Relaxed structures from a DFT study of the fcc Ir(111) / 3 atomic planes of N-terminated rock-salt TiN(111) / fcc Ir(111) junction

They can include metastable forms and reference structures, such as a clean host or a free molecule. Learned potentials proposed many of the starting structures, and made any amorphous part.

The stack (Ir156N26Ti13), relaxed in r2SCAN under constraints:
195
Lattice="10.8468 0 0 -5.4234 9.3936 0 0 0 37" pbc="T T F"
Ir 0 1.566 6.5
Ir 2.712 1.566 6.5
Ir 5.423 1.566 6.5
Ir 8.135 1.566 6.5
Ir -1.356 3.914 6.5
Ir 1.356 3.914 6.5
Ir 4.068 3.914 6.5
Ir 6.779 3.914 6.5
Ir -2.712 6.262 6.5
Ir 0 6.262 6.5
Ir 2.712 6.262 6.5
Ir 5.423 6.262 6.5
Ir -4.068 8.611 6.5
Ir -1.356 8.611 6.5
Ir 1.356 8.611 6.5
Ir 4.068 8.611 6.5
Ir 1.356 0.783 8.723
Ir 4.068 0.783 8.723
Ir 6.779 0.783 8.723
Ir 9.491 0.783 8.723
Ir 0 3.131 8.723
Ir 2.712 3.131 8.723
Ir 5.423 3.131 8.723
Ir 8.135 3.131 8.723
Ir -1.356 5.48 8.723
Ir 1.356 5.48 8.723
Ir 4.068 5.48 8.723
Ir 6.779 5.48 8.723
Ir -2.712 7.828 8.723
Ir 0 7.828 8.723
Ir 2.712 7.828 8.723
Ir 5.423 7.828 8.723
Ir 0.004 0.002 10.923
Ir 2.706 0.001 10.92
Ir 5.42 0 10.906
Ir 4.067 2.347 10.92
Ir -1.347 2.351 10.928
Ir 1.356 2.353 10.921
Ir 6.777 2.359 10.921
Ir 0.002 4.692 10.941
Ir 2.715 4.703 10.938
Ir 5.422 4.7 10.917
Ir 8.135 4.695 10.931
Ir -1.36 7.035 10.949
Ir 1.351 7.041 10.92
Ir 6.772 7.039 10.925
Ir 4.072 7.053 10.914
Ir 2.714 9.39 10.911
Ir 8.133 1.529 13.121
Ir 4.112 3.916 13.143
Ir 2.718 6.235 13.141
Ir 5.44 6.281 13.149
Ir 1.316 8.59 13.134
Ir 4.06 8.579 13.128
Ir -0.015 1.577 13.167
Ir 2.703 1.601 13.154
Ir 5.435 1.557 13.151
Ir -1.341 3.909 13.164
Ir 1.343 3.908 13.208
Ir 6.819 3.921 13.171
Ir -0.015 6.23 13.172
Ir -2.719 6.29 13.196
Ir -4.098 8.632 13.151
Ir -1.384 8.636 13.155
Ir 9.503 0.619 15.262
Ir 1.32 0.977 15.314
Ir 8.25 2.983 15.278
Ir 5.553 3.098 15.348
Ir 4.189 5.523 15.303
Ir 2.603 7.726 15.286
Ir -0.144 7.809 15.338
Ir -2.839 7.975 15.304
Ir 6.769 0.673 15.368
Ir 4.062 0.848 15.359
Ir 2.846 3.229 15.353
Ir 1.37 5.433 15.438
Ir -1.33 5.355 15.482
Ir 6.866 5.505 15.463
N 0.078 4.702 16.847
N 5.356 6.039 16.791
N 4.441 9.082 16.93
N -2.641 5.361 17.045
N 2.14 6.786 17.011
N 1.019 1.787 17.079
N 8.949 2.592 17.078
N -3.485 8.282 17.103
N 6.703 0.402 17.325
N 4.016 1.008 17.325
N 5.863 3.151 17.315
N 3.117 3.881 17.252
N -0.553 7.557 17.269
Ti 3.985 7.316 17.754
Ti 8.537 0.773 17.97
Ti 2.669 2.185 18.119
Ti -0.247 2.924 18.111
Ti 7.546 3.624 18.096
Ti 6.863 6.624 18.143
Ti 0.596 0.064 18.183
Ti 1.948 5.198 18.212
Ti -1.051 5.932 18.285
Ti -1.915 8.757 18.317
Ti 1.032 8.045 18.44
Ti 4.746 4.35 18.505
Ti 5.585 1.467 18.567
N 10.103 1.269 19.139
N 3.583 5.789 19.077
N 5.554 7.757 19.056
N 2.863 8.432 19.054
N 6.527 4.957 19.194
N 2.214 0.581 19.3
N 1.376 3.456 19.337
N 0.601 6.242 19.335
N -2.338 7.024 19.313
N 7.408 2.056 19.365
N -0.263 9.164 19.49
N 4.215 2.743 19.6
N -1.327 4.098 19.586
Ir 2.717 3.301 20.934
Ir 0.077 3.44 20.916
Ir 8.197 3.372 20.933
Ir 4.008 5.716 21.029
Ir 5.508 7.966 21.025
Ir 2.797 8.143 21.01
Ir 1.552 0.852 21.098
Ir 9.698 1.004 21.069
Ir 6.946 1.092 21.101
Ir 5.403 3.28 21.134
Ir 6.747 5.599 21.08
Ir 1.324 5.814 21.118
Ir -2.6 7.826 21.09
Ir 0.063 8.167 21.132
Ir 0.099 0.175 23.245
Ir 1.441 2.521 23.204
Ir -1.267 2.581 23.227
Ir -2.622 4.903 23.194
Ir 0.061 4.9 23.231
Ir 2.753 4.887 23.229
Ir -1.266 7.237 23.237
Ir 4.133 7.252 23.236
Ir 2.815 0.179 23.251
Ir 5.503 0.229 23.264
Ir 8.245 0.22 23.255
Ir 4.121 2.529 23.267
Ir 6.85 2.57 23.26
Ir 5.464 4.894 23.263
Ir -3.987 7.217 23.251
Ir 1.432 7.28 23.268
Ir 0.077 1.777 25.45
Ir 2.793 1.769 25.479
Ir 5.494 1.757 25.486
Ir 8.216 1.766 25.48
Ir -1.283 4.119 25.457
Ir 1.432 4.116 25.467
Ir 4.144 4.111 25.484
Ir 6.854 4.105 25.466
Ir -2.639 6.457 25.479
Ir 0.067 6.46 25.47
Ir 2.788 6.453 25.473
Ir 5.495 6.46 25.479
Ir -3.99 8.811 25.481
Ir -1.285 8.808 25.476
Ir 1.428 8.811 25.485
Ir 4.143 8.81 25.488
Ir 1.43 0.984 27.676
Ir 4.141 0.984 27.676
Ir 6.853 0.984 27.676
Ir 9.565 0.984 27.676
Ir 0.074 3.333 27.676
Ir 2.785 3.333 27.676
Ir 5.497 3.333 27.676
Ir 8.209 3.333 27.676
Ir -1.282 5.681 27.676
Ir 1.43 5.681 27.676
Ir 4.141 5.681 27.676
Ir 6.853 5.681 27.676
Ir -2.638 8.029 27.676
Ir 0.074 8.029 27.676
Ir 2.785 8.029 27.676
Ir 5.497 8.029 27.676
Ir 0.074 0.201 29.899
Ir 2.785 0.201 29.899
Ir 5.497 0.201 29.899
Ir 8.209 0.201 29.899
Ir -1.282 2.55 29.899
Ir 1.43 2.55 29.899
Ir 4.141 2.55 29.899
Ir 6.853 2.55 29.899
Ir -2.638 4.898 29.899
Ir 0.074 4.898 29.899
Ir 2.785 4.898 29.899
Ir 5.497 4.898 29.899
Ir -3.994 7.247 29.899
Ir -1.282 7.247 29.899
Ir 1.43 7.247 29.899
Ir 4.141 7.247 29.899

The stack (Ir160N26Ti13), relaxed in r2SCAN under constraints:
199
Lattice="10.8468 0 0 -5.4234 9.3936 0 0 0 37" pbc="T T F"
Ir 0 1.566 6.5
Ir 2.712 1.566 6.5
Ir 5.423 1.566 6.5
Ir 8.135 1.566 6.5
Ir -1.356 3.914 6.5
Ir 1.356 3.914 6.5
Ir 4.068 3.914 6.5
Ir 6.779 3.914 6.5
Ir -2.712 6.262 6.5
Ir 0 6.262 6.5
Ir 2.712 6.262 6.5
Ir 5.423 6.262 6.5
Ir -4.068 8.611 6.5
Ir -1.356 8.611 6.5
Ir 1.356 8.611 6.5
Ir 4.068 8.611 6.5
Ir 1.356 0.783 8.723
Ir 4.068 0.783 8.723
Ir 6.779 0.783 8.723
Ir 9.491 0.783 8.723
Ir 0 3.131 8.723
Ir 2.712 3.131 8.723
Ir 5.423 3.131 8.723
Ir 8.135 3.131 8.723
Ir -1.356 5.48 8.723
Ir 1.356 5.48 8.723
Ir 4.068 5.48 8.723
Ir 6.779 5.48 8.723
Ir -2.712 7.828 8.723
Ir 0 7.828 8.723
Ir 2.712 7.828 8.723
Ir 5.423 7.828 8.723
Ir 0 0.002 10.935
Ir 5.423 0.003 10.947
Ir 8.136 0.002 10.926
Ir 1.352 2.349 10.929
Ir 4.064 2.345 10.925
Ir 6.782 2.353 10.923
Ir 9.48 2.351 10.905
Ir -2.709 4.695 10.906
Ir -0.007 4.693 10.935
Ir 2.711 4.701 10.926
Ir 5.431 4.699 10.916
Ir -4.06 7.042 10.939
Ir -1.36 7.04 10.926
Ir 1.353 7.046 10.928
Ir 4.07 7.047 10.922
Ir -2.713 9.388 10.928
Ir 0.02 1.575 13.146
Ir 2.709 1.568 13.107
Ir 8.18 1.565 13.143
Ir 1.338 3.949 13.143
Ir 4.048 3.912 13.136
Ir -0.014 6.309 13.15
Ir -4.074 8.578 13.145
Ir 5.429 1.543 13.152
Ir -1.335 3.941 13.157
Ir 6.778 3.877 13.166
Ir 5.408 6.222 13.164
Ir -2.746 6.261 13.162
Ir 2.704 6.281 13.172
Ir -1.367 8.63 13.172
Ir 1.381 8.624 13.178
Ir 4.079 8.592 13.178
Ir 1.392 0.711 15.286
Ir 6.914 0.844 15.335
Ir 9.629 0.751 15.349
Ir 5.369 3.055 15.313
Ir 2.606 3.156 15.303
Ir 8.261 3.15 15.319
Ir 4.003 5.431 15.339
Ir -1.428 5.569 15.32
Ir 1.281 5.578 15.339
Ir 4.067 0.827 15.443
Ir 6.709 5.294 15.402
Ir 5.441 7.703 15.36
Ir 2.742 7.849 15.429
Ir 0.037 7.96 15.371
Ir -0.008 3.24 15.534
Ir -2.738 7.758 15.502
N -2.83 9.362 16.763
N 4.571 2.139 16.995
N 1.494 2.891 16.988
N -1.406 3.56 17.139
N -2.124 6.493 17.122
N 10.197 0.673 17.276
N 7.338 1.325 17.259
N 3.77 5.199 17.304
N 0.852 5.671 17.297
N 5.748 7.32 17.313
N 0.007 8.545 17.305
N 6.723 4.58 17.372
N 2.822 7.925 17.478
Ti 9.059 1.982 18.113
Ti 6.115 2.71 18.107
Ti 3.232 3.376 18.123
Ti -0.559 6.906 18.11
Ti 1.114 1.2 18.247
Ti 2.381 6.169 18.248
Ti 5.396 5.522 18.329
Ti -3.369 7.726 18.331
Ti 4.576 8.409 18.261
Ti 1.554 9.198 18.284
Ti 4.173 0.497 18.371
Ti 0.351 4.027 18.396
Ti -2.641 4.793 18.746
N 2.821 1.7 19.139
N 5.705 1.15 19.309
N -0.115 2.239 19.263
N 4.808 3.852 19.252
N 1.979 4.409 19.306
N -1.616 8.204 19.266
N -4.497 8.93 19.277
N 7.752 3.021 19.47
N -0.804 5.268 19.48
N 7.034 6.192 19.549
N 8.335 0.183 19.871
N 4.277 7.046 19.871
N 1.406 7.137 19.883
Ir 8.335 1.761 21.106
Ir 5.63 6.263 21.138
Ir 0.038 6.36 21.127
Ir 2.854 1.663 21.162
Ir 0.159 1.774 21.217
Ir 4.307 3.929 21.199
Ir 1.601 4.051 21.23
Ir 2.903 6.34 21.158
Ir -1.313 8.666 21.209
Ir 1.473 8.68 21.159
Ir 4.209 8.749 21.16
Ir -4.006 8.781 21.227
Ir 5.564 1.554 21.251
Ir 6.988 3.923 21.277
Ir -1.163 4.106 21.292
Ir -2.655 6.358 21.32
Ir 1.502 0.897 23.414
Ir 4.202 0.868 23.416
Ir 6.938 0.862 23.429
Ir 9.648 0.883 23.4
Ir 0.178 3.245 23.441
Ir 2.878 3.221 23.412
Ir 5.573 3.19 23.434
Ir 8.319 3.216 23.446
Ir 1.516 5.591 23.425
Ir 4.22 5.56 23.4
Ir -2.592 7.945 23.446
Ir 0.141 7.929 23.4
Ir 5.554 7.925 23.43
Ir -1.213 5.608 23.462
Ir 6.903 5.552 23.461
Ir 2.862 7.922 23.483
Ir 0.15 0.091 25.647
Ir 5.579 0.097 25.647
Ir 8.288 0.099 25.644
Ir 2.857 4.795 25.647
Ir 1.505 7.141 25.642
Ir 4.22 7.14 25.645
Ir 2.863 0.096 25.664
Ir -1.215 2.449 25.657
Ir 1.504 2.445 25.661
Ir 4.219 2.446 25.665
Ir 6.929 2.453 25.669
Ir -2.561 4.792 25.695
Ir 0.145 4.787 25.673
Ir 5.583 4.796 25.657
Ir -3.908 7.138 25.674
Ir -1.207 7.131 25.658
Ir 0.15 1.662 27.862
Ir 2.861 1.662 27.862
Ir 5.573 1.662 27.862
Ir 8.285 1.662 27.862
Ir -1.206 4.01 27.862
Ir 1.505 4.01 27.862
Ir 4.217 4.01 27.862
Ir 6.929 4.01 27.862
Ir -2.562 6.358 27.862
Ir 0.15 6.358 27.862
Ir 2.861 6.358 27.862
Ir 5.573 6.358 27.862
Ir -3.918 8.707 27.862
Ir -1.206 8.707 27.862
Ir 1.505 8.707 27.862
Ir 4.217 8.707 27.862
Ir 1.505 0.879 30.085
Ir 4.217 0.879 30.085
Ir 6.929 0.879 30.085
Ir 9.641 0.879 30.085
Ir 0.15 3.227 30.085
Ir 2.861 3.227 30.085
Ir 5.573 3.227 30.085
Ir 8.285 3.227 30.085
Ir -1.206 5.576 30.085
Ir 1.505 5.576 30.085
Ir 4.217 5.576 30.085
Ir 6.929 5.576 30.085
Ir -2.562 7.924 30.085
Ir 0.15 7.924 30.085
Ir 2.861 7.924 30.085
Ir 5.573 7.924 30.085

One of the parted halves (Ir79N26Ti13), relaxed in r2SCAN with the first 32 atoms held:
118
Lattice="10.8468 0 0 -5.4234 9.3936 0 0 0 37" pbc="T T F"
Ir 0.441 1.039 6.5
Ir 3.152 1.039 6.5
Ir 5.864 1.039 6.5
Ir 8.576 1.039 6.5
Ir -0.915 3.388 6.5
Ir 1.796 3.388 6.5
Ir 4.508 3.388 6.5
Ir 7.22 3.388 6.5
Ir -2.271 5.736 6.5
Ir 0.441 5.736 6.5
Ir 3.152 5.736 6.5
Ir 5.864 5.736 6.5
Ir -3.627 8.084 6.5
Ir -0.915 8.084 6.5
Ir 1.796 8.084 6.5
Ir 4.508 8.084 6.5
Ir 1.796 0.256 8.723
Ir 4.508 0.256 8.723
Ir 7.22 0.256 8.723
Ir 9.932 0.256 8.723
Ir 0.441 2.605 8.723
Ir 3.152 2.605 8.723
Ir 5.864 2.605 8.723
Ir 8.576 2.605 8.723
Ir -0.915 4.953 8.723
Ir 1.796 4.953 8.723
Ir 4.508 4.953 8.723
Ir 7.22 4.953 8.723
Ir -2.271 7.302 8.723
Ir 0.441 7.302 8.723
Ir 3.152 7.302 8.723
Ir 5.864 7.302 8.723
Ir -0.916 1.819 10.908
Ir 1.808 1.822 10.934
Ir 4.504 1.832 10.933
Ir 7.225 1.824 10.916
Ir -2.275 4.167 10.882
Ir 0.448 4.163 10.923
Ir 3.15 4.169 10.937
Ir 5.86 4.178 10.943
Ir -3.618 6.519 10.908
Ir -0.907 6.504 10.909
Ir 1.801 6.509 10.932
Ir 4.506 6.517 10.922
Ir -4.982 8.872 10.929
Ir -2.264 8.868 10.912
Ir 0.436 8.871 10.927
Ir 3.152 8.864 10.925
Ir 0.43 1.036 13.147
Ir 3.161 1.046 13.1
Ir 5.889 1.033 13.146
Ir -0.933 3.392 13.102
Ir 7.227 3.412 13.138
Ir -2.292 5.721 13.106
Ir 5.881 5.737 13.141
Ir -3.636 8.082 13.14
Ir -0.904 8.079 13.133
Ir 8.585 1.045 13.177
Ir 1.802 3.393 13.185
Ir 4.531 3.394 13.189
Ir 3.154 5.726 13.199
Ir 0.421 5.751 13.181
Ir 1.804 8.08 13.164
Ir 4.497 8.083 13.17
Ir 0.352 2.601 15.349
Ir -2.288 7.308 15.339
Ir 5.888 7.282 15.333
Ir 7.252 0.238 15.414
Ir 1.772 0.268 15.434
Ir 4.473 0.263 15.377
Ir 5.891 2.574 15.393
Ir 8.478 2.636 15.384
Ir -1.004 4.973 15.371
Ir 1.662 4.99 15.378
Ir 3.093 7.288 15.427
Ir 0.424 7.394 15.423
Ir 9.914 0.196 15.454
Ir 4.517 4.966 15.45
Ir 3.183 2.733 15.638
N -0.976 3.335 16.635
N 5.8 5.919 16.58
N 4.623 1.717 16.703
N 1.671 1.885 16.715
N -2.055 5.888 16.676
N -2.278 8.79 16.681
N 7.129 3.031 16.854
N 3.821 4.102 17.111
N 7.288 0.304 17.215
N 9.891 0.192 17.279
N 1.23 4.944 17.278
N 3.105 7.265 17.287
N 0.311 7.69 17.285
Ti 1.539 0.403 18.264
Ti 5.669 4.612 18.297
Ti -3.012 6.7 18.273
Ti 8.61 3.801 18.365
Ti 0.711 3.296 18.467
Ti -0.044 6.072 18.527
Ti 4.684 7.569 18.493
Ti -0.969 8.855 18.523
Ti 6.578 1.688 18.633
Ti 3.676 2.552 18.557
Ti 2.718 5.322 18.588
N -4.329 8.009 18.566
Ti 1.888 8.196 18.82
N 3.17 0.796 19.029
N 7.371 5.062 19.001
Ti 9.498 0.888 19.097
N 4.534 5.797 19.122
N 0.378 1.527 19.211
N 5.329 2.973 19.229
N -0.64 4.354 19.181
N -1.506 7.23 19.212
N 8.214 2.24 19.328
N 6.011 0.066 19.432
N 2.329 3.643 19.359
N 1.465 6.488 19.508
N 3.611 8.571 19.674

One of the parted halves (Ir80), relaxed in r2SCAN with the first 32 atoms held:
80
Lattice="10.8468 0 0 -5.4234 9.3936 0 0 0 37" pbc="T T F"
Ir 1.799 0.055 27.734
Ir 4.511 0.055 27.734
Ir 7.222 0.055 27.734
Ir 9.934 0.055 27.734
Ir 0.443 2.404 27.734
Ir 3.155 2.404 27.734
Ir 5.866 2.404 27.734
Ir 8.578 2.404 27.734
Ir -0.913 4.752 27.734
Ir 1.799 4.752 27.734
Ir 4.511 4.752 27.734
Ir 7.222 4.752 27.734
Ir -2.269 7.101 27.734
Ir 0.443 7.101 27.734
Ir 3.155 7.101 27.734
Ir 5.866 7.101 27.734
Ir -0.913 1.621 29.957
Ir 1.799 1.621 29.957
Ir 4.511 1.621 29.957
Ir 7.222 1.621 29.957
Ir -2.269 3.969 29.957
Ir 0.443 3.969 29.957
Ir 3.155 3.969 29.957
Ir 5.866 3.969 29.957
Ir -3.625 6.318 29.957
Ir -0.913 6.318 29.957
Ir 1.799 6.318 29.957
Ir 4.511 6.318 29.957
Ir -4.98 8.666 29.957
Ir -2.269 8.666 29.957
Ir 0.443 8.666 29.957
Ir 3.155 8.666 29.957
Ir 1.801 0.054 21.127
Ir 4.513 0.054 21.128
Ir 7.225 0.054 21.127
Ir 9.936 0.054 21.127
Ir 0.445 2.402 21.127
Ir 3.157 2.402 21.127
Ir 5.869 2.402 21.127
Ir 8.581 2.402 21.127
Ir -0.91 4.751 21.127
Ir 1.801 4.75 21.127
Ir 4.513 4.75 21.127
Ir 7.225 4.751 21.127
Ir -2.266 7.099 21.128
Ir 0.445 7.099 21.127
Ir 3.157 7.099 21.127
Ir 5.869 7.099 21.127
Ir -0.907 1.619 23.303
Ir 1.805 1.619 23.304
Ir 4.517 1.62 23.303
Ir 7.229 1.619 23.303
Ir -2.262 3.968 23.303
Ir 0.449 3.968 23.303
Ir 3.161 3.968 23.303
Ir 5.873 3.968 23.303
Ir -3.618 6.316 23.303
Ir -0.907 6.316 23.303
Ir 1.805 6.316 23.303
Ir 4.517 6.316 23.303
Ir -4.974 8.665 23.303
Ir -2.262 8.665 23.303
Ir 0.449 8.664 23.304
Ir 3.161 8.665 23.303
Ir 0.446 0.837 25.523
Ir 3.158 0.837 25.523
Ir 5.87 0.837 25.523
Ir 8.581 0.837 25.523
Ir -0.91 3.186 25.523
Ir 1.802 3.186 25.523
Ir 4.514 3.186 25.523
Ir 7.225 3.186 25.523
Ir -2.266 5.534 25.523
Ir 0.446 5.534 25.523
Ir 3.158 5.534 25.523
Ir 5.869 5.534 25.523
Ir -3.621 7.883 25.523
Ir -0.91 7.882 25.523
Ir 1.802 7.882 25.523
Ir 4.514 7.882 25.523
